Relaxed structures from a DFT study of SiH3N(CH3)2 adsorbed on Si-terminated Mo3Si(110)

They can include metastable forms and reference structures, such as a clean host or a free molecule. Learned potentials proposed many of the starting structures, and made any amorphous part.

A slab (C2H9Mo48NSi25), relaxed in rev-vdW-DF2 with the first 32 atoms held:
85
Lattice="11.9807 0 0 -3.9936 11.2955 0 0 0 22.5" pbc="T T F"
Si 5.99 0 6
Si 9.984 1.412 6
Si 1.997 2.824 6
Si 5.99 4.236 6
Si -1.997 5.648 6
Si 1.997 7.06 6
Si 5.99 8.472 6
Si -1.997 9.884 6
Mo 0.499 0.706 6.865
Mo 3.494 0.706 6.865
Mo -0.499 3.53 6.865
Mo 8.486 3.53 6.865
Mo 4.493 6.354 6.865
Mo 7.488 6.354 6.865
Mo 0.499 9.178 6.865
Mo 3.494 9.178 6.865
Mo 7.987 0.706 7.729
Mo 5.99 2.118 7.729
Mo 3.994 3.53 7.729
Mo 1.997 4.942 7.729
Mo 0 6.354 7.729
Mo -1.997 7.766 7.729
Mo 7.987 9.178 7.729
Mo 5.99 10.589 7.729
Mo 1.498 2.118 8.594
Mo 10.483 2.118 8.594
Mo 6.489 4.942 8.594
Mo 9.485 4.942 8.594
Mo 2.496 7.766 8.594
Mo 5.491 7.766 8.594
Mo -1.498 10.589 8.594
Mo 1.498 10.589 8.594
Si 0.008 0.006 9.426
Si 3.99 1.409 9.448
Si 7.992 2.84 9.435
Si 0 4.223 9.437
Si 3.997 5.652 9.44
Si 7.98 7.052 9.429
Si 0.016 8.479 9.439
Si 3.977 9.875 9.438
Mo 9.422 0.613 10.313
Mo 6.511 0.804 10.313
Mo 5.417 3.474 10.31
Mo 2.568 3.582 10.322
Mo 1.465 6.256 10.32
Mo -1.435 6.441 10.317
Mo -2.555 9.089 10.322
Mo 6.55 9.262 10.318
Mo -0.016 2.096 11.145
Mo 9.988 3.529 11.146
Mo 1.991 0.685 11.158
Mo 8.003 4.962 11.159
Mo 5.999 6.369 11.167
Mo 3.999 7.778 11.159
Mo 1.997 9.183 11.169
Mo -0.011 10.576 11.168
Mo 7.561 2.206 12.04
Mo 0.433 4.852 12.076
Mo 8.443 7.704 12.107
Mo -0.452 7.818 12.123
Mo 4.432 10.537 12.111
Mo 7.534 10.655 12.106
Mo 3.592 5.061 12.192
Mo 4.426 2.068 12.256
Si 6.029 0.089 12.693
Si 9.934 1.346 12.682
Si 1.978 2.876 12.67
Si 6.064 4.223 12.716
Si -1.94 5.715 12.693
Si 1.946 6.997 12.688
Si 6.033 8.556 12.689
Si -2.038 9.816 12.697
H 3.486 5.197 14.001
H 4.551 1.97 14.079
Si 4.068 3.606 14.245
N 5.813 4.23 14.683
H 5.235 6.274 14.772
H 6.687 2.308 14.92
C 5.877 5.569 15.316
H 6.913 5.94 15.278
C 6.69 3.29 15.416
H 7.721 3.677 15.424
H 3.386 3.449 15.566
H 5.551 5.506 16.367
H 6.337 3.174 16.454

A slab (C2H9Mo48NSi25), relaxed in rev-vdW-DF2 with the first 32 atoms held:
85
Lattice="11.9807 0 0 -3.9936 11.2955 0 0 0 22.5" pbc="T T F"
Si 5.99 0 6
Si 9.984 1.412 6
Si 1.997 2.824 6
Si 5.99 4.236 6
Si -1.997 5.648 6
Si 1.997 7.06 6
Si 5.99 8.472 6
Si -1.997 9.884 6
Mo 0.499 0.706 6.865
Mo 3.494 0.706 6.865
Mo -0.499 3.53 6.865
Mo 8.486 3.53 6.865
Mo 4.493 6.354 6.865
Mo 7.488 6.354 6.865
Mo 0.499 9.178 6.865
Mo 3.494 9.178 6.865
Mo 7.987 0.706 7.729
Mo 5.99 2.118 7.729
Mo 3.994 3.53 7.729
Mo 1.997 4.942 7.729
Mo 0 6.354 7.729
Mo -1.997 7.766 7.729
Mo 7.987 9.178 7.729
Mo 5.99 10.589 7.729
Mo 1.498 2.118 8.594
Mo 10.483 2.118 8.594
Mo 6.489 4.942 8.594
Mo 9.485 4.942 8.594
Mo 2.496 7.766 8.594
Mo 5.491 7.766 8.594
Mo -1.498 10.589 8.594
Mo 1.498 10.589 8.594
Si 0 0.018 9.439
Si 3.992 1.399 9.435
Si 7.997 2.826 9.444
Si -0.008 4.23 9.428
Si 4.009 5.658 9.441
Si 7.973 7.053 9.436
Si 0.01 8.481 9.429
Si 3.991 9.883 9.446
Mo 9.396 0.634 10.339
Mo 6.576 0.766 10.315
Mo 5.464 3.431 10.316
Mo 2.56 3.622 10.312
Mo 1.443 6.273 10.318
Mo -1.436 6.441 10.316
Mo -2.559 9.091 10.312
Mo 6.518 9.283 10.313
Mo 1.996 0.71 11.148
Mo 0.014 2.14 11.144
Mo -0.014 10.575 11.144
Mo 9.987 3.545 11.162
Mo 7.997 4.955 11.159
Mo 5.992 6.351 11.157
Mo 3.994 7.774 11.172
Mo 2.002 9.177 11.166
Mo 4.417 2.041 12.063
Mo 0.454 4.88 12.1
Mo 3.541 4.999 12.113
Mo 8.447 7.711 12.11
Mo -0.451 7.836 12.096
Mo 7.547 10.677 12.072
Mo 7.587 2.223 12.255
Mo 4.407 10.474 12.307
Si 5.978 0.097 12.636
Si 9.995 1.369 12.655
Si 2.039 2.893 12.684
Si 5.94 4.17 12.68
Si -1.95 5.719 12.691
Si 1.954 6.993 12.691
Si 6.057 8.517 12.662
Si -2.047 9.823 12.684
H 7.329 2.594 13.98
Si 7.871 1.049 14.589
N 4.409 10.557 14.604
H 2.413 9.809 14.765
H 3.695 8.589 14.956
H 6.462 11.012 14.963
C 3.409 9.628 15.187
H 5.996 9.323 15.292
H 6.627 0.959 15.427
C 5.665 10.372 15.365
H 8.94 1.642 15.461
H 3.365 9.757 16.283
H 5.503 10.624 16.428
